Relaxed point defects in Hf4TaN4 (I4/m)

Each is one defect in a periodic cell, named by the atoms that it adds and removes. Nearby atoms may have rearranged, and its site needn't be the most stable one. Unless it was free, the lattice is the bulk crystal's, which may come from another functional.

La in place of one Hf atom (Hf31LaN32Ta8), relaxed in r2SCAN:
72
Lattice="-7.0222 7.0222 0 7.0222 0 9.1239 14.0445 14.0445 18.2479" pbc="T T T"
N -1.389 4.198 2.287
Hf -4.916 7.705 2.3
Hf 1.408 2.819 4.615
N 0.69 4.914 4.586
N -2.104 6.337 4.562
Hf -2.81 8.436 4.572
N 4.202 1.4 6.849
Ta 3.525 3.507 6.843
N 2.827 5.614 6.846
Hf 2.106 7.705 6.826
Hf -0.686 9.116 6.834
N -1.389 11.221 6.839
Hf 0.692 4.928 6.854
N 6.25 2.077 9.125
Hf 5.633 4.201 9.125
Hf 2.851 5.531 9.125
N 4.921 6.308 9.125
N 2.174 7.549 9.125
Hf 4.24 8.372 9.125
La 1.536 9.867 9.125
N 0.653 12.106 9.125
Hf 7.72 4.932 11.441
Hf 4.93 6.326 11.416
N 4.205 8.415 11.422
Hf 6.321 9.121 11.408
N 5.627 11.231 11.4
N 2.821 12.663 11.419
Hf 2.093 14.749 11.41
Ta 3.537 10.549 11.488
N 8.446 2.828 11.573
Hf 8.43 9.841 13.635
Hf 9.848 5.615 13.697
Ta 7.027 7.019 13.685
N 9.136 7.712 13.676
N 6.339 9.133 13.683
Hf 5.607 11.226 13.685
N 7.712 11.936 13.664
N 4.919 13.359 13.688
Ta 7.027 14.042 13.69
Hf 4.212 15.459 13.678
N 8.446 9.85 15.802
Ta 10.559 10.549 15.886
Hf 7.72 11.954 15.933
Hf 11.952 6.326 15.958
N 11.227 8.415 15.952
N 9.843 12.663 15.955
Hf 9.116 14.749 15.964
Hf 6.321 16.143 15.966
N 5.627 18.254 15.974
Ta 14.023 7.074 18.249
N 13.334 9.172 18.249
Hf 12.589 11.227 18.249
Hf 9.825 12.692 18.249
N 11.926 13.367 18.249
Ta 14.043 14.038 18.249
N 9.117 14.752 18.249
Hf 11.208 15.472 18.249
Hf 8.414 16.864 18.249
N 7.706 18.957 18.249
N 15.443 9.852 20.507
Hf 14.736 11.951 20.52
Hf 11.942 13.357 20.531
N 11.224 15.444 20.526
Hf 13.358 16.139 20.541
Ta 10.547 17.551 20.531
N 9.85 19.658 20.529
Hf 16.87 12.637 22.802
N 16.158 14.734 22.822
N 13.361 16.155 22.815
Hf 12.63 18.248 22.814
Hf 18.965 13.357 25.091
N 15.443 16.874 25.115

La in place of one Ta atom (Hf32LaN32Ta7), relaxed in r2SCAN:
72
Lattice="-7.0222 7.0222 0 7.0222 0 9.1239 14.0445 14.0445 18.2479" pbc="T T T"
N -1.396 4.23 2.296
Hf -4.851 7.756 2.289
Hf 1.423 2.815 4.55
N 0.689 4.911 4.58
N -2.11 6.338 4.58
Ta 0.003 7.024 4.62
Hf -2.81 8.444 4.576
N 4.195 1.395 6.839
Ta 3.515 3.513 6.84
Hf 0.735 4.857 6.837
N 2.834 5.631 6.839
Hf 2.171 7.756 6.837
Hf -0.728 9.191 6.838
N -1.396 11.252 6.83
N 6.265 2.28 9.125
Hf 5.585 4.279 9.125
Hf 2.857 5.597 9.125
N 4.923 6.386 9.125
La 0.003 7.024 9.126
N 2.282 7.785 9.125
Hf 4.281 8.465 9.125
Hf 1.431 9.878 9.125
N 0.641 11.943 9.125
N 8.419 2.832 11.411
Hf 7.716 4.928 11.424
Hf 4.93 6.334 11.424
N 4.231 8.424 11.42
Hf 6.335 9.12 11.424
Ta 3.515 10.536 11.411
N 5.633 11.216 11.411
N 2.798 12.647 11.42
Hf 2.1 14.737 11.424
Hf 9.839 5.604 13.7
N 9.139 7.71 13.704
N 6.34 9.138 13.704
Hf 8.445 9.838 13.7
Hf 5.606 11.233 13.674
N 7.711 11.933 13.67
N 4.912 13.361 13.67
Hf 4.212 15.466 13.674
Hf 6.335 16.142 15.95
Hf 11.952 6.334 15.95
N 11.254 8.424 15.954
N 8.419 9.855 15.963
Ta 10.537 10.535 15.964
Hf 7.716 11.95 15.95
N 9.82 12.647 15.954
Hf 9.122 14.737 15.95
N 5.632 18.238 15.963
N 13.41 9.127 18.249
Hf 12.621 11.193 18.249
Hf 9.771 12.605 18.249
N 11.769 13.286 18.249
Ta 7.026 14.046 18.249
N 9.129 14.684 18.249
Hf 11.194 15.474 18.249
Hf 8.467 16.792 18.249
N 7.787 18.79 18.249
N 15.448 9.819 20.544
Hf 14.78 11.879 20.537
Hf 11.881 13.315 20.537
N 11.218 15.439 20.535
Hf 13.316 16.214 20.537
Ta 10.537 17.557 20.535
N 9.856 19.676 20.535
Hf 16.861 12.627 22.798
Ta 14.048 14.046 22.753
N 16.162 14.732 22.794
N 13.362 16.16 22.794
Hf 12.628 18.255 22.824
Hf 18.903 13.315 25.085
N 15.448 16.841 25.078

La in place of one N atom (Hf32LaN31Ta8), relaxed in r2SCAN:
72
Lattice="-7.0222 7.0222 0 7.0222 0 9.1239 14.0445 14.0445 18.2479" pbc="T T T"
N -1.393 4.205 2.248
Hf -4.916 7.735 2.301
N -2.077 6.341 4.544
Hf -2.782 8.436 4.546
Hf 1.438 2.804 4.583
N 0.723 4.912 4.608
N 4.211 1.368 6.808
Ta 3.466 3.491 6.768
Hf 0.694 4.947 6.836
N 2.816 5.645 6.826
Hf 2.106 7.735 6.826
Hf -0.682 9.163 6.87
N -1.393 11.227 6.879
N 6.292 2.206 9.126
Hf 4.74 3.908 9.125
Hf 2.668 5.715 9.125
N 4.873 6.211 9.125
Ta 0.019 7.034 9.125
N 2.126 7.759 9.125
Hf 4.237 8.427 9.125
Hf 1.62 9.797 9.125
La 0.029 11.829 9.124
N 8.455 2.806 11.447
Hf 4.956 6.309 11.375
N 4.223 8.416 11.406
Hf 6.35 9.131 11.417
Ta 3.548 10.534 11.433
N 5.64 11.227 11.407
Hf 2.117 14.733 11.427
N 2.913 12.666 11.459
Hf 7.85 4.936 11.6
N 7.745 11.934 13.642
Hf 9.89 5.628 13.714
Ta 7.044 7.032 13.686
N 9.168 7.715 13.693
N 6.358 9.133 13.696
Hf 8.46 9.826 13.667
Hf 5.626 11.22 13.692
N 4.945 13.363 13.707
Hf 4.241 15.457 13.705
Hf 7.851 11.958 15.773
N 8.455 9.829 15.927
Ta 10.57 10.534 15.941
N 9.936 12.666 15.916
Hf 9.139 14.733 15.947
Hf 11.979 6.309 15.999
N 11.245 8.416 15.968
Hf 6.35 16.153 15.958
N 5.64 18.249 15.968
N 13.356 9.212 18.249
Hf 12.635 11.237 18.249
Hf 9.858 12.639 18.249
N 11.983 13.322 18.249
Ta 7.12 14.305 18.25
N 9.199 14.788 18.249
Hf 11.235 15.302 18.249
Hf 8.503 16.904 18.249
N 7.694 18.95 18.249
N 15.446 9.857 20.527
Hf 14.739 11.969 20.538
Hf 13.362 16.185 20.504
N 9.838 19.689 20.549
Hf 11.991 13.353 20.559
N 11.233 15.412 20.567
Ta 10.488 17.535 20.606
Hf 16.912 12.651 22.784
Ta 14.066 14.054 22.812
N 16.19 14.738 22.805
N 13.381 16.156 22.802
Hf 12.649 18.242 22.806
Hf 19.013 13.353 25.063
N 15.446 16.879 25.096

V in place of one Hf atom (Hf31N32Ta8V, net moment 1.7 μB), relaxed in r2SCAN:
72
Lattice="-7.0222 7.0222 0 7.0222 0 9.1239 14.0445 14.0445 18.2479" pbc="T T T"
N -1.39 4.199 2.276
Hf -4.934 7.733 2.257
Hf 1.42 2.817 4.565
N 0.691 4.908 4.557
N -2.112 6.332 4.559
Hf -2.817 8.435 4.56
N 4.205 1.396 6.843
Hf 0.697 4.929 6.844
N 2.818 5.632 6.844
N -1.39 11.222 6.848
Ta 3.516 3.509 6.852
Hf 2.088 7.733 6.867
Hf -0.684 9.121 6.865
N 6.357 2.107 9.124
Hf 5.629 4.188 9.124
Hf 2.827 5.595 9.124
N 4.912 6.343 9.124
Ta 0.004 7.031 9.124
N 2.093 7.723 9.124
Hf 4.163 8.461 9.124
V 1.404 9.846 9.124
N 0.693 11.916 9.124
N 8.431 2.827 11.376
Hf 7.723 4.905 11.382
Hf 4.92 6.327 11.399
N 4.191 8.422 11.393
Hf 6.324 9.117 11.404
Ta 3.498 10.531 11.386
N 5.626 11.222 11.408
N 2.817 12.641 11.393
Hf 2.096 14.737 11.402
Hf 9.839 5.61 13.684
Ta 7.027 7.03 13.684
N 9.137 7.715 13.69
N 6.337 9.138 13.691
Hf 8.442 9.839 13.683
Hf 5.612 11.227 13.689
N 7.713 11.93 13.691
N 4.911 13.355 13.689
Hf 4.205 15.457 13.688
Hf 11.942 6.327 15.973
N 11.214 8.422 15.979
N 8.431 9.85 15.996
Ta 10.521 10.531 15.986
Hf 7.723 11.927 15.99
N 9.84 12.641 15.978
Hf 9.118 14.737 15.97
Hf 6.324 16.139 15.968
N 5.626 18.244 15.963
Ta 14.037 7.039 18.248
N 13.351 9.129 18.248
Hf 12.633 11.224 18.248
Hf 9.828 12.593 18.248
N 11.931 13.36 18.248
N 9.134 14.718 18.248
Hf 11.215 15.455 18.248
Hf 8.436 16.864 18.248
N 7.717 18.964 18.248
N 15.44 9.845 20.533
Hf 14.741 11.951 20.527
Hf 11.946 13.35 20.526
N 11.227 15.44 20.529
Hf 13.361 16.143 20.507
Ta 10.538 17.553 20.52
N 9.84 19.676 20.528
Hf 16.861 12.632 22.812
Ta 14.049 14.052 22.812
N 16.16 14.737 22.805
N 13.359 16.16 22.805
Hf 12.634 18.249 22.807
Hf 18.968 13.35 25.094
N 15.44 16.867 25.086

V in place of one Ta atom (Hf32N32Ta7V, net moment 1.4 μB), relaxed in r2SCAN:
72
Lattice="-7.0222 7.0222 0 7.0222 0 9.1239 14.0445 14.0445 18.2479" pbc="T T T"
N -1.391 4.203 2.283
Hf -4.916 7.724 2.277
Hf 1.419 2.82 4.561
N 0.691 4.913 4.563
N -2.108 6.337 4.563
Ta 0.003 7.024 4.582
Hf -2.815 8.44 4.565
N 4.21 1.394 6.849
Ta 3.515 3.513 6.847
Hf 0.703 4.921 6.849
N 2.819 5.632 6.849
Hf 2.106 7.724 6.849
Hf -0.696 9.127 6.849
N -1.391 11.225 6.843
N 6.345 2.086 9.125
Hf 5.606 4.211 9.125
Hf 2.796 5.622 9.125
N 4.905 6.337 9.125
V 0.004 7.024 9.125
N 2.088 7.705 9.125
Hf 4.213 8.444 9.125
Hf 1.406 9.817 9.125
N 0.691 11.926 9.125
N 8.417 2.817 11.401
Hf 7.723 4.925 11.403
Hf 4.926 6.327 11.403
N 4.204 8.419 11.407
Hf 6.329 9.123 11.403
Ta 3.515 10.535 11.404
N 5.634 11.231 11.401
N 2.825 12.652 11.407
Hf 2.103 14.743 11.403
Hf 9.844 5.609 13.689
N 9.137 7.712 13.687
N 6.338 9.135 13.687
Hf 8.441 9.842 13.689
Hf 5.61 11.228 13.685
N 7.713 11.935 13.688
N 4.914 13.359 13.688
Hf 4.207 15.462 13.685
Hf 11.949 6.327 15.971
N 11.226 8.419 15.967
N 8.417 9.84 15.973
Ta 10.537 10.535 15.971
Hf 7.723 11.947 15.971
N 9.847 12.652 15.967
Hf 9.125 14.743 15.971
Hf 6.329 16.145 15.971
N 5.634 18.253 15.973
N 13.361 9.145 18.249
Hf 12.645 11.253 18.249
Hf 9.839 12.626 18.249
N 11.964 13.366 18.249
Ta 7.026 14.047 18.249
N 9.147 14.734 18.249
Hf 11.255 15.449 18.249
Hf 8.446 16.86 18.249
N 7.707 18.984 18.249
N 15.443 9.846 20.531
Hf 14.748 11.944 20.525
Hf 11.945 13.347 20.525
N 11.233 15.438 20.525
Hf 13.348 16.149 20.525
Ta 10.537 17.558 20.528
N 9.841 19.677 20.525
Hf 16.866 12.631 22.809
Ta 14.048 14.046 22.792
N 16.159 14.734 22.812
N 13.36 16.158 22.812
Hf 12.632 18.25 22.813
Hf 18.967 13.347 25.097
N 15.443 16.868 25.091

V in place of one N atom (Hf32N31Ta8V), relaxed in r2SCAN:
72
Lattice="-7.0222 7.0222 0 7.0222 0 9.1239 14.0445 14.0445 18.2479" pbc="T T T"
N -1.461 4.174 2.315
Hf -4.934 7.711 2.294
N -2.117 6.323 4.545
Hf 1.416 2.765 4.609
N 0.686 4.88 4.65
Ta -0.002 7.013 4.574
Hf -2.827 8.435 4.568
N 4.2 1.386 6.843
N 2.831 5.611 6.845
Hf 2.083 7.716 6.832
Hf -0.684 9.152 6.846
N -1.407 11.235 6.834
Ta 3.511 3.474 6.858
Hf 0.718 4.902 6.852
N 6.318 2.113 9.136
Hf 5.708 4.258 9.132
Hf 2.816 5.601 9.124
N 4.82 6.35 9.116
Ta 0.033 7.051 9.13
Ta 6.716 7.248 9.072
N 2.109 7.703 9.127
Hf 4.143 8.504 9.128
Hf 1.392 9.835 9.135
V 1.124 12.581 9.4
N 2.764 12.614 11.326
Hf 4.925 6.342 11.41
N 4.167 8.434 11.417
Hf 6.291 9.155 11.425
Ta 3.479 10.546 11.419
N 5.627 11.24 11.405
Hf 2.042 14.689 11.36
N 8.418 2.765 11.464
Hf 7.649 4.797 11.621
Hf 9.83 5.594 13.698
N 9.122 7.692 13.67
N 6.329 9.128 13.69
Hf 8.429 9.819 13.66
Hf 5.598 11.222 13.681
N 7.704 11.915 13.67
N 4.905 13.343 13.68
Ta 7.023 14.021 13.686
Hf 4.18 15.436 13.666
N 11.196 8.419 15.946
N 8.447 9.825 15.935
Ta 10.551 10.499 15.895
Hf 7.764 11.906 15.941
N 9.94 12.638 15.862
Hf 6.31 16.145 15.938
Hf 11.933 6.329 15.952
Hf 9.091 14.691 16.029
N 5.646 18.248 15.959
Hf 10.208 12.438 18.066
Hf 12.711 11.268 18.24
N 12.064 13.436 18.228
Hf 11.224 15.475 18.245
Hf 8.436 16.854 18.246
N 13.313 9.272 18.252
N 9.114 14.617 18.256
N 7.742 18.972 18.258
N 15.422 9.826 20.525
Hf 14.752 11.939 20.533
Hf 11.916 13.337 20.535
N 11.186 15.414 20.514
Hf 13.333 16.115 20.537
Ta 10.508 17.521 20.515
N 9.859 19.658 20.513
Hf 16.866 12.619 22.791
N 16.159 14.708 22.827
N 13.345 16.126 22.815
Hf 12.614 18.219 22.833
Hf 19.041 13.388 25.034
N 15.441 16.845 25.097
